Relaxed structures from a DFT study of interstitial C near the interface of SiO2 on the polar faces of 4H-SiC

They can include metastable forms and reference structures, such as a clean host or a free molecule. Learned potentials proposed many of the starting structures, and made any amorphous part.

A periodic cell (C92H8O63Si120, charge -2), relaxed in r2SCAN:
283
Lattice="11.0972 0 0 -0.4268 11.089 0 -0.8096 0.6209 25.9901" pbc="T T T"
C 4.056 4.604 0.456
C 3.148 7.644 0.643
C 7.921 1.072 0.74
C 0.945 5.314 0.732
C 6.137 6.882 0.706
C 8.262 9.078 0.697
C 10.847 0.151 0.779
C 4.828 1.623 0.831
C 1.852 2.396 0.801
C 9.978 3.077 0.789
C 6.997 3.885 0.782
C 9.151 6.089 0.818
C 0.16 8.305 0.817
C 5.288 9.817 0.814
C 2.288 10.551 0.825
Si 2.745 5.857 1.124
Si 3.587 2.898 1.273
Si 5.708 5.131 1.267
Si 7.829 7.359 1.336
Si 4.85 8.102 1.343
Si 1.877 8.864 1.347
Si 6.994 10.351 1.271
Si 1.475 0.646 1.391
Si 6.52 2.163 1.357
Si 0.576 3.587 1.388
Si 8.697 4.329 1.384
Si -0.249 6.606 1.432
Si 9.973 9.538 1.364
Si 3.975 11.024 1.383
Si 9.609 1.381 1.486
C 2.725 5.842 3.122
C 3.572 2.918 3.222
C 5.697 5.118 3.192
C 7.85 7.338 3.234
C 4.849 8.074 3.239
C 7.007 10.326 3.206
C 1.44 0.684 3.296
C 9.571 1.403 3.335
C 6.556 2.161 3.26
C 0.583 3.624 3.278
C 8.701 4.368 3.267
C -0.252 6.58 3.295
C 1.874 8.797 3.265
C 9.977 9.538 3.264
C 4.003 11.013 3.31
Si 5.272 3.395 3.845
Si 2.306 4.135 3.836
Si 7.404 5.607 3.841
Si 4.418 6.344 3.817
Si 1.473 7.075 3.847
Si 6.561 8.585 3.833
Si 6.129 0.432 3.866
Si 3.161 1.177 3.871
Si 0.184 1.904 3.923
Si 8.26 2.64 3.886
Si 10.411 4.854 3.889
Si 9.557 7.821 3.88
Si 3.572 9.304 3.889
Si 0.602 10.036 3.882
Si 8.7 10.764 3.893
C 4.427 6.342 5.741
C 6.565 8.571 5.749
C 6.149 0.422 5.777
C 3.16 1.177 5.79
C 0.173 1.907 5.812
C 8.272 2.639 5.781
C 5.287 3.387 5.763
C 2.309 4.136 5.76
C 10.412 4.857 5.781
C 7.415 5.604 5.751
C 1.466 7.07 5.762
C 9.561 7.815 5.777
C 3.581 9.295 5.794
C 0.598 10.033 5.793
C 8.702 10.762 5.789
Si 1.458 0.674 6.407
Si 9.554 1.403 6.388
Si 6.561 2.142 6.381
Si 3.586 2.898 6.391
Si 0.611 3.636 6.387
Si 8.7 4.367 6.372
Si 5.704 5.114 6.363
Si 2.736 5.847 6.39
Si -0.241 6.583 6.372
Si 7.841 7.334 6.361
Si 4.86 8.066 6.377
Si 1.882 8.796 6.396
Si 9.989 9.539 6.399
Si 6.993 10.284 6.397
Si 4.013 11.026 6.395
C 7.845 7.335 8.25
C 1.458 0.674 8.31
C 9.557 1.395 8.273
C 6.563 2.131 8.276
C 3.594 2.891 8.304
C 0.622 3.633 8.277
C 8.71 4.362 8.263
C 5.709 5.115 8.259
C 2.741 5.846 8.299
C -0.233 6.586 8.261
C 4.871 8.064 8.284
C 1.886 8.798 8.298
C 9.992 9.539 8.296
C 6.997 10.282 8.302
C 4.017 11.023 8.305
Si 6.974 3.861 8.847
Si 9.144 6.117 8.835
Si 7.855 0.92 8.922
Si 4.864 1.655 8.945
Si 1.891 2.405 8.932
Si 10.02 3.11 8.859
Si 4.016 4.613 8.927
Si 1.035 5.351 8.919
Si 6.149 6.833 8.896
Si 3.171 7.569 8.926
Si 0.178 8.304 8.91
Si 8.279 9.049 8.91
Si 5.292 9.786 8.928
Si 2.313 10.525 8.922
Si -0.683 11.27 8.916
C 10.037 3.096 10.728
C 6.972 3.849 10.705
C 9.149 6.12 10.692
C 7.866 0.923 10.842
C 1.894 2.411 10.847
C 4.025 4.611 10.843
C 1.038 5.345 10.838
C 6.156 6.829 10.8
C 3.181 7.568 10.84
C 0.178 8.296 10.807
C 8.283 9.045 10.813
C 5.298 9.784 10.84
C 2.314 10.524 10.818
C -0.682 11.275 10.816
C 4.867 1.652 10.883
Si 8.719 4.355 11.117
Si 1.461 0.675 11.42
Si 5.76 5.092 11.402
Si -0.27 6.563 11.412
Si 7.87 7.3 11.402
Si 1.883 8.799 11.429
Si 10.001 9.543 11.411
Si 9.575 1.427 11.465
Si 6.594 2.163 11.462
Si 3.589 2.902 11.512
Si 0.592 3.623 11.469
Si 2.752 5.845 11.471
Si 4.893 8.058 11.472
Si 7.009 10.279 11.452
Si 4.011 10.998 11.485
C 8.73 4.337 12.844
C 1.472 0.673 13.28
C 5.808 5.076 13.286
C -0.293 6.533 13.32
C 7.893 7.269 13.304
C 1.869 8.794 13.306
C 10.008 9.557 13.285
C 7.015 10.277 13.344
C 6.613 2.172 13.4
C 0.558 3.626 13.43
C 2.775 5.857 13.385
C 4.916 8.048 13.416
C 4.015 10.977 13.407
C 9.579 1.452 13.453
C 3.575 2.917 13.482
Si 7.628 5.437 13.817
Si 8.348 2.877 13.902
Si 10.187 4.792 13.871
Si 4.55 6.294 13.941
Si 1.413 7.073 13.918
Si 9.588 7.814 13.868
Si 0.612 10.043 13.902
Si 8.722 10.777 13.948
Si 6.162 0.422 13.978
Si 3.16 1.14 13.975
Si 0.226 1.871 14.005
Si 5.342 3.407 13.977
Si 6.656 8.525 13.98
Si 3.555 9.211 14.027
Si 2.241 4.192 14.065
C 8.71 4.41 15.169
H 1.252 7.152 15.366
O 9.532 7.947 15.502
O 6.048 0.413 15.594
O 2.969 1.007 15.608
O 5.518 3.613 15.608
O 4.798 6.149 15.571
O 6.985 8.565 15.615
O 3.34 8.922 15.637
O 0.667 10.206 15.551
O 8.729 10.521 15.582
O 0.458 1.66 15.664
O 1.993 4.465 15.687
Si 1.545 0.532 16.244
Si 8.482 9.011 16.154
H 8.69 4.454 16.254
Si 5.196 4.899 16.54
H 10.451 1.83 16.999
Si 2.413 5.111 17.126
O 2.471 6.728 17.101
Si 3.145 8.21 17.092
Si 6.234 0.745 17.153
O 7.467 1.784 17.273
O 3.894 4.543 17.425
O 4.902 1.463 17.745
O 6.286 5.258 17.67
O 4.631 8.123 17.704
O 8.754 8.969 17.719
O 1.252 11.478 17.841
O 10.06 1.597 17.853
O 6.097 10.404 17.878
O 2.211 9.106 18.048
Si 8.646 2.181 18.315
O 1.527 4.569 18.361
O 8.733 3.805 18.461
Si 5.589 9.044 18.617
O 8.969 6.495 18.698
Si 1.536 10.279 18.934
Si 8.404 7.996 18.961
O 6.793 8.065 19.066
Si 4.583 2.179 19.175
O 3.033 2.607 19.318
Si 5.908 4.999 19.273
O 5.539 3.438 19.431
Si 8.731 5.078 19.469
O 0.127 9.823 19.546
O 8.253 1.457 19.695
Si 1.913 3.7 19.703
H 4.848 5.883 19.745
O 4.759 9.48 19.904
O 7.26 5.221 20.132
O 0.554 2.985 20.209
O 2.494 10.645 20.196
O 4.997 1.077 20.264
O 9.049 8.601 20.295
O 9.837 4.856 20.609
Si 4.055 10.698 20.692
Si -0.915 9.655 20.77
O 2.436 4.675 20.91
O 9.499 11.057 21.138
Si 8.805 1.125 21.176
Si -0.492 3.598 21.303
O 9.529 2.479 21.702
O 1.033 6.717 21.764
O 7.54 0.637 22.026
O -0.196 9.037 22.065
Si 1.641 5.277 22.21
O 4.647 10.522 22.184
O 0.401 4.237 22.503
Si 0.207 7.664 22.797
Si 5.747 11.521 22.889
O 5.46 1.837 23.082
O 2.755 1.409 23.194
O 9.958 6.833 23.215
O 2.464 5.588 23.558
O 4.183 3.829 23.747
Si 4.038 2.208 23.828
O 8.784 4.504 24.103
O 1.137 7.982 24.071
O 9.696 2.083 24.318
O 5.077 6.065 24.309
O 3.903 8.247 24.284
O 6.628 8.394 24.29
O 6.217 10.857 24.288
O 2.377 10.217 24.373
O 8.802 10.447 24.363
O 0.186 11.617 24.414
Si 3.714 5.146 24.518
Si 9.551 5.912 24.481
Si 2.284 0.646 24.77
Si 5.289 7.595 24.826
Si 2.419 8.692 24.794
Si 7.337 9.809 24.829
Si 10.192 0.636 24.897
Si 8.736 3.157 25.052
O 7.366 2.213 25.335
O -0.139 5.688 25.293
O 8.502 6.801 25.353
C 3.621 1.749 25.453
H 0.994 3.022 25.694
H 6.219 4.479 25.677
H -0.651 8.892 25.711
H 4.407 10.481 25.715

A periodic cell (C92H8O63Si120, charge -2), relaxed in r2SCAN:
283
Lattice="11.0972 0 0 -0.4268 11.089 0 -0.8096 0.6209 25.9901" pbc="T T T"
C 4.031 4.653 0.522
C 3.11 7.662 0.616
C 0.924 5.322 0.732
C 6.099 6.921 0.701
C 8.234 9.085 0.7
C 5.218 9.945 0.697
C 10.805 0.161 0.794
C 7.892 1.1 0.769
C 4.871 1.688 0.789
C 1.853 2.41 0.785
C 9.962 3.08 0.791
C 6.988 3.934 0.826
C 9.138 6.107 0.805
C 0.142 8.328 0.815
C 2.271 10.589 0.819
Si 2.723 5.881 1.141
Si 6.949 10.381 1.225
Si 3.602 2.918 1.259
Si 5.69 5.178 1.3
Si 7.802 7.374 1.327
Si 4.814 8.195 1.268
Si 1.858 8.873 1.342
Si 1.427 0.682 1.38
Si 6.511 2.217 1.4
Si 0.565 3.596 1.379
Si 8.692 4.352 1.393
Si -0.266 6.623 1.421
Si 9.94 9.548 1.373
Si 3.971 11.099 1.407
Si 9.581 1.396 1.502
C 2.71 5.878 3.127
C 3.57 2.944 3.213
C 5.689 5.153 3.213
C 7.837 7.357 3.229
C 4.838 8.127 3.195
C 1.867 8.835 3.25
C 6.987 10.35 3.189
C 1.43 0.708 3.287
C 9.56 1.425 3.348
C 6.561 2.195 3.294
C 0.578 3.641 3.275
C 8.701 4.395 3.277
C -0.26 6.604 3.288
C 9.962 9.557 3.269
C 3.988 11.076 3.312
Si 2.301 4.163 3.828
Si 7.4 5.633 3.849
Si 4.41 6.391 3.803
Si 1.462 7.107 3.843
Si 6.548 8.614 3.816
Si 6.127 0.465 3.873
Si 3.144 1.219 3.879
Si 0.173 1.926 3.925
Si 8.261 2.669 3.903
Si 5.265 3.425 3.858
Si 10.41 4.877 3.888
Si 9.544 7.84 3.877
Si 3.568 9.348 3.869
Si 0.586 10.063 3.878
Si 8.68 10.783 3.89
C 4.421 6.378 5.731
C 6.558 8.595 5.739
C 6.143 0.446 5.78
C 3.148 1.206 5.794
C 0.167 1.928 5.813
C 8.27 2.664 5.794
C 5.28 3.414 5.771
C 2.306 4.16 5.755
C 10.412 4.88 5.781
C 7.411 5.627 5.755
C 1.459 7.101 5.756
C 9.553 7.835 5.775
C 3.575 9.328 5.78
C 0.591 10.058 5.789
C 8.693 10.784 5.788
Si 1.45 0.698 6.41
Si 9.549 1.423 6.391
Si 6.556 2.167 6.384
Si 3.579 2.925 6.395
Si 0.608 3.659 6.386
Si 8.698 4.392 6.376
Si 5.697 5.144 6.361
Si 2.731 5.876 6.381
Si -0.247 6.607 6.37
Si 7.833 7.358 6.359
Si 4.854 8.096 6.37
Si 1.877 8.825 6.39
Si 9.981 9.56 6.396
Si 6.986 10.305 6.396
Si 4.006 11.054 6.394
C 7.84 7.356 8.248
C 1.453 0.693 8.311
C 9.553 1.413 8.274
C 6.559 2.151 8.278
C 3.589 2.912 8.305
C 0.619 3.652 8.275
C 8.708 4.383 8.265
C 5.704 5.138 8.258
C 2.737 5.868 8.293
C -0.236 6.606 8.258
C 4.865 8.087 8.279
C 1.883 8.819 8.293
C 9.988 9.558 8.293
C 6.993 10.301 8.301
C 4.012 11.044 8.304
Si 6.97 3.882 8.846
Si 9.14 6.137 8.834
Si 7.852 0.939 8.923
Si 4.86 1.675 8.945
Si 1.887 2.424 8.933
Si 10.016 3.128 8.86
Si 4.012 4.633 8.925
Si 1.032 5.37 8.915
Si 6.143 6.855 8.894
Si 3.168 7.589 8.922
Si 0.176 8.323 8.906
Si 8.276 9.067 8.908
Si 5.288 9.806 8.927
Si 2.309 10.544 8.922
Si -0.687 11.287 8.917
C 10.035 3.11 10.728
C 6.969 3.865 10.704
C 9.147 6.134 10.69
C 7.864 0.937 10.842
C 1.892 2.425 10.847
C 4.022 4.626 10.841
C 1.037 5.36 10.834
C 6.152 6.845 10.799
C 3.178 7.584 10.836
C 0.178 8.311 10.805
C 8.282 9.059 10.81
C 5.296 9.799 10.839
C 2.312 10.538 10.816
C -0.684 11.289 10.817
C 4.865 1.666 10.883
Si 8.717 4.369 11.116
Si 1.459 0.688 11.419
Si 5.757 5.107 11.401
Si -0.271 6.576 11.408
Si 7.868 7.314 11.399
Si 1.882 8.813 11.429
Si 9.999 9.557 11.409
Si 7.009 10.291 11.45
Si 9.573 1.439 11.467
Si 6.591 2.177 11.462
Si 3.587 2.915 11.51
Si 0.589 3.637 11.466
Si 2.751 5.86 11.468
Si 4.889 8.074 11.473
Si 4.008 11.011 11.486
C 8.729 4.346 12.844
C 1.473 0.682 13.278
C 5.807 5.086 13.285
C -0.293 6.542 13.314
C 7.893 7.278 13.299
C 1.87 8.803 13.307
C 10.008 9.566 13.283
C 7.018 10.283 13.341
C 6.612 2.18 13.401
C 0.557 3.636 13.425
C 2.775 5.868 13.38
C 4.914 8.06 13.42
C 4.014 10.985 13.409
C 9.579 1.46 13.459
C 3.575 2.926 13.48
Si 7.627 5.446 13.816
Si 8.348 2.886 13.903
Si 10.187 4.802 13.868
Si 4.549 6.303 13.941
Si 1.412 7.081 13.915
Si 9.589 7.821 13.861
Si 0.611 10.051 13.9
Si 6.165 0.426 13.97
Si 3.16 1.148 13.977
Si 0.23 1.88 14.003
Si 5.342 3.416 13.976
Si 6.657 8.532 13.98
Si 3.553 9.22 14.039
Si 8.722 10.781 13.954
Si 2.242 4.2 14.056
C 8.711 4.418 15.169
H 1.248 7.155 15.362
O 9.538 7.942 15.493
O 0.663 10.211 15.548
O 6.069 0.386 15.584
O 2.972 1.006 15.611
O 5.517 3.621 15.608
O 4.8 6.159 15.571
O 6.989 8.558 15.614
O 8.729 10.511 15.588
O 0.473 1.671 15.658
O 1.998 4.469 15.676
O 3.332 8.929 15.653
Si 1.546 0.531 16.248
Si 8.487 8.998 16.156
H 8.69 4.459 16.255
Si 5.199 4.908 16.54
H 10.468 1.833 16.958
Si 6.265 0.697 17.143
Si 2.41 5.111 17.116
O 2.453 6.728 17.101
Si 3.125 8.211 17.109
O 7.496 1.732 17.275
O 3.895 4.559 17.423
O 4.931 1.409 17.727
O 6.294 5.257 17.669
O 4.608 8.112 17.73
O 8.771 8.918 17.719
O 10.097 1.557 17.808
O 1.246 11.457 17.843
O 6.126 10.353 17.859
O 2.175 9.085 18.075
Si 8.685 2.101 18.316
O 1.52 4.538 18.332
O 8.74 3.723 18.493
Si 5.609 9.01 18.62
O 8.974 6.422 18.69
Si 8.422 7.93 18.953
Si 1.524 10.278 18.959
Si 4.591 2.147 19.136
O 6.808 8.018 19.057
O 3.024 2.526 19.207
Si 5.918 4.979 19.269
O 5.519 3.423 19.394
Si 8.744 5.011 19.48
Si 1.917 3.616 19.632
O 0.117 9.886 19.627
O 8.337 1.304 19.667
H 4.871 5.87 19.756
O 4.813 9.476 19.921
O 0.554 2.905 20.136
O 7.27 5.165 20.137
O 2.523 10.637 20.195
O 5.007 1.081 20.259
O 9.093 8.504 20.286
O 9.856 4.784 20.617
Si 4.089 10.695 20.686
Si -0.913 9.566 20.839
O 2.495 4.513 20.863
Si 8.778 1.046 21.202
Si -0.467 3.503 21.266
O 9.392 10.892 21.304
O 9.567 2.382 21.67
O 1.109 6.509 21.766
O 7.419 0.796 22.004
O -0.128 8.85 22.053
Si 1.73 5.066 22.199
O 4.626 10.553 22.194
O 0.458 4.065 22.475
Si 0.242 7.45 22.767
Si 5.697 11.566 22.957
O 9.95 6.686 23.161
O 5.306 1.751 23.405
O 2.648 5.214 23.498
O 8.743 4.461 24.104
O 1.173 7.57 24.081
O 1.858 9.917 24.12
O 2.681 1.682 24.245
O 6.356 10.829 24.226
O 9.602 2.011 24.312
O 5.059 6.025 24.324
O 3.859 8.221 24.266
O 6.6 8.345 24.292
O 8.839 10.33 24.394
O 4.398 3.577 24.524
Si 9.526 5.855 24.479
H 4.112 10.465 24.512
O 0.11 11.527 24.474
Si 3.786 5.012 24.657
Si 2.324 8.52 24.736
Si 4.266 1.898 24.771
Si 5.252 7.562 24.82
Si 7.353 9.738 24.827
Si 1.767 11.351 24.93
Si 9.704 11.671 24.911
Si 8.697 3.127 25.058
O -0.177 5.616 25.309
O 8.51 6.797 25.337
C 3.887 11.14 25.324
O 7.302 2.246 25.369
H 1.005 3.008 25.676
H 6.2 4.495 25.725
H -0.677 8.921 25.709

A periodic cell (C92H8O63Si120, charge -1, net moment 1 μB), relaxed in r2SCAN:
283
Lattice="11.0972 0 0 -0.4268 11.089 0 -0.8096 0.6209 25.9901" pbc="T T T"
C 4.053 4.605 0.471
C 3.145 7.647 0.637
C 7.917 1.074 0.737
C 0.943 5.317 0.728
C 6.132 6.886 0.705
C 8.248 9.081 0.695
C 10.837 0.15 0.78
C 4.829 1.606 0.818
C 1.852 2.393 0.78
C 9.976 3.078 0.786
C 6.996 3.896 0.78
C 9.149 6.092 0.812
C 0.152 8.307 0.81
C 5.271 9.833 0.831
C 2.284 10.56 0.808
Si 2.738 5.862 1.136
Si 3.573 2.906 1.286
Si 5.709 5.14 1.278
Si 7.827 7.36 1.338
Si 4.846 8.102 1.347
Si 1.867 8.857 1.342
Si 6.992 10.353 1.281
Si 1.457 0.651 1.394
Si 6.539 2.182 1.361
Si 0.572 3.591 1.383
Si 8.7 4.335 1.386
Si -0.253 6.607 1.431
Si 9.962 9.536 1.367
Si 9.604 1.385 1.488
Si 3.953 11.008 1.458
C 2.726 5.846 3.121
C 3.58 2.915 3.209
C 5.699 5.12 3.194
C 7.85 7.339 3.232
C 4.85 8.076 3.238
C 7.007 10.328 3.209
C 1.441 0.684 3.289
C 9.57 1.404 3.333
C 6.558 2.16 3.256
C 0.587 3.622 3.269
C 8.702 4.369 3.265
C -0.252 6.581 3.291
C 1.875 8.803 3.254
C 9.975 9.538 3.262
C 4.002 11.017 3.331
Si 2.307 4.139 3.835
Si 7.408 5.61 3.847
Si 4.42 6.345 3.824
Si 1.471 7.077 3.848
Si 6.563 8.584 3.841
Si 6.138 0.434 3.883
Si 3.154 1.181 3.886
Si 0.182 1.906 3.925
Si 8.265 2.643 3.891
Si 5.278 3.398 3.852
Si 10.414 4.855 3.889
Si 9.557 7.82 3.884
Si 3.571 9.297 3.9
Si 0.598 10.035 3.886
Si 8.701 10.764 3.9
C 7.418 5.605 5.749
C 4.43 6.344 5.739
C 6.567 8.572 5.748
C 6.151 0.424 5.78
C 3.16 1.179 5.79
C 0.175 1.906 5.808
C 8.273 2.64 5.78
C 5.29 3.388 5.76
C 2.314 4.134 5.752
C 10.416 4.856 5.776
C 1.469 7.073 5.757
C 9.563 7.815 5.775
C 3.582 9.297 5.795
C 0.6 10.034 5.79
C 8.704 10.763 5.788
Si 1.457 0.675 6.413
Si 9.556 1.403 6.392
Si 6.564 2.144 6.388
Si 3.588 2.9 6.397
Si 0.614 3.636 6.389
Si 8.703 4.369 6.375
Si 5.707 5.117 6.367
Si 2.738 5.849 6.391
Si -0.239 6.583 6.374
Si 7.844 7.334 6.366
Si 4.863 8.066 6.383
Si 1.882 8.797 6.401
Si 9.99 9.539 6.404
Si 6.996 10.284 6.404
Si 4.015 11.028 6.403
C 7.847 7.336 8.248
C 1.46 0.675 8.308
C 9.559 1.396 8.271
C 6.565 2.132 8.275
C 3.596 2.892 8.302
C 0.625 3.634 8.273
C 8.713 4.363 8.26
C 5.711 5.116 8.257
C 2.742 5.847 8.294
C -0.231 6.586 8.258
C 4.872 8.065 8.282
C 1.887 8.799 8.296
C 9.993 9.54 8.294
C 6.999 10.283 8.301
C 4.018 11.024 8.304
Si 6.977 3.863 8.849
Si 9.146 6.118 8.837
Si 7.858 0.921 8.926
Si 4.866 1.656 8.948
Si 1.893 2.406 8.935
Si 10.022 3.111 8.861
Si 4.018 4.614 8.929
Si 1.036 5.352 8.921
Si 6.151 6.834 8.899
Si 3.173 7.569 8.928
Si 0.18 8.304 8.912
Si 8.281 9.049 8.913
Si 5.294 9.786 8.931
Si 2.314 10.526 8.925
Si -0.682 11.27 8.919
C 10.04 3.097 10.726
C 6.974 3.85 10.703
C 9.151 6.12 10.69
C 7.868 0.923 10.84
C 1.895 2.412 10.845
C 4.027 4.612 10.84
C 1.04 5.346 10.836
C 6.158 6.829 10.798
C 3.182 7.568 10.837
C 0.18 8.296 10.805
C 8.285 9.045 10.812
C 5.3 9.784 10.838
C 2.315 10.525 10.815
C -0.68 11.276 10.815
C 4.869 1.653 10.88
Si 8.721 4.356 11.118
Si 1.462 0.675 11.421
Si 5.761 5.093 11.403
Si -0.269 6.563 11.413
Si 7.872 7.3 11.404
Si 1.884 8.799 11.429
Si 10.002 9.544 11.411
Si 9.577 1.427 11.466
Si 6.596 2.164 11.463
Si 3.59 2.902 11.512
Si 0.593 3.624 11.47
Si 2.754 5.845 11.472
Si 4.894 8.058 11.473
Si 7.011 10.279 11.453
Si 4.012 10.999 11.485
C 8.732 4.338 12.843
C 1.473 0.674 13.279
C 5.81 5.076 13.284
C -0.292 6.533 13.318
C 7.895 7.269 13.303
C 1.87 8.794 13.303
C 10.01 9.558 13.283
C 7.017 10.277 13.342
C 6.615 2.172 13.397
C 0.559 3.626 13.428
C 2.777 5.857 13.383
C 4.918 8.048 13.414
C 4.016 10.977 13.404
C 9.581 1.453 13.45
C 3.577 2.917 13.478
Si 7.629 5.437 13.817
Si 8.349 2.878 13.902
Si 10.188 4.793 13.871
Si 4.551 6.293 13.94
Si 1.414 7.073 13.917
Si 9.59 7.815 13.868
Si 0.614 10.042 13.9
Si 8.724 10.778 13.946
Si 6.163 0.422 13.974
Si 3.162 1.141 13.973
Si 0.227 1.872 14.004
Si 5.344 3.407 13.975
Si 6.658 8.526 13.98
Si 3.556 9.211 14.024
Si 2.243 4.191 14.065
C 8.711 4.409 15.168
H 1.252 7.15 15.365
O 9.535 7.949 15.5
O 0.671 10.206 15.549
O 6.047 0.412 15.589
O 2.972 1.01 15.605
O 5.518 3.61 15.606
O 4.797 6.146 15.57
O 6.988 8.568 15.615
O 3.338 8.921 15.632
O 8.731 10.525 15.58
O 0.457 1.66 15.663
O 1.996 4.461 15.687
Si 1.547 0.533 16.239
Si 8.486 9.014 16.151
H 8.69 4.454 16.253
Si 5.197 4.895 16.537
H 10.45 1.806 16.998
Si 6.238 0.744 17.146
Si 2.416 5.107 17.125
O 2.47 6.724 17.1
Si 3.145 8.205 17.085
O 7.469 1.784 17.268
O 3.897 4.54 17.427
O 4.906 1.462 17.743
O 6.29 5.251 17.666
O 4.634 8.115 17.69
O 8.761 8.973 17.716
O 1.254 11.479 17.837
O 10.06 1.585 17.857
O 6.1 10.402 17.872
O 2.214 9.102 18.044
Si 8.649 2.182 18.307
O 1.533 4.566 18.365
O 8.744 3.804 18.454
Si 5.597 9.033 18.596
O 8.98 6.495 18.693
Si 1.535 10.275 18.922
Si 8.409 7.993 18.951
O 6.798 8.055 19.051
Si 4.59 2.179 19.17
O 3.04 2.603 19.332
Si 5.915 4.997 19.268
O 5.544 3.436 19.44
Si 8.737 5.078 19.46
O 0.126 9.824 19.54
O 8.247 1.469 19.695
Si 1.918 3.698 19.703
H 4.855 5.882 19.742
O 4.768 9.464 19.89
O 7.268 5.218 20.127
O 0.562 2.982 20.22
O 2.494 10.639 20.189
O 5.001 1.07 20.26
O 9.045 8.6 20.291
O 9.84 4.856 20.607
Si 4.06 10.683 20.659
Si -0.921 9.658 20.756
O 2.439 4.671 20.919
O 9.494 11.06 21.133
Si 8.807 1.131 21.166
Si -0.493 3.599 21.301
O 9.531 2.479 21.71
O 1.038 6.727 21.767
O 7.539 0.645 22.026
O -0.202 9.049 22.059
Si 1.635 5.282 22.206
O 4.632 10.511 22.166
O 0.396 4.245 22.508
Si 0.203 7.677 22.785
Si 5.743 11.498 22.859
O 5.426 1.814 23.053
O 9.96 6.842 23.215
O 2.668 1.477 23.305
O 2.464 5.591 23.559
Si 4.044 2.201 23.803
O 4.146 3.807 23.837
O 8.787 4.505 24.102
O 1.133 8.015 24.061
O 9.707 2.083 24.326
O 5.074 6.054 24.315
O 3.903 8.232 24.279
O 6.623 8.392 24.286
O 6.188 10.855 24.278
O 2.436 10.228 24.384
O 8.776 10.451 24.359
O 0.164 11.556 24.429
Si 3.697 5.17 24.539
Si 9.553 5.917 24.474
Si 5.292 7.588 24.825
Si 2.425 8.684 24.788
Si 7.315 9.811 24.826
Si 1.808 11.676 24.815
Si 10.165 0.625 24.901
Si 8.739 3.159 25.048
O 7.364 2.21 25.33
O -0.135 5.695 25.288
O 8.5 6.8 25.348
C 3.698 1.715 25.469
H 0.976 3.033 25.673
H 6.217 4.49 25.676
H -0.663 8.892 25.704
H 4.389 10.501 25.732
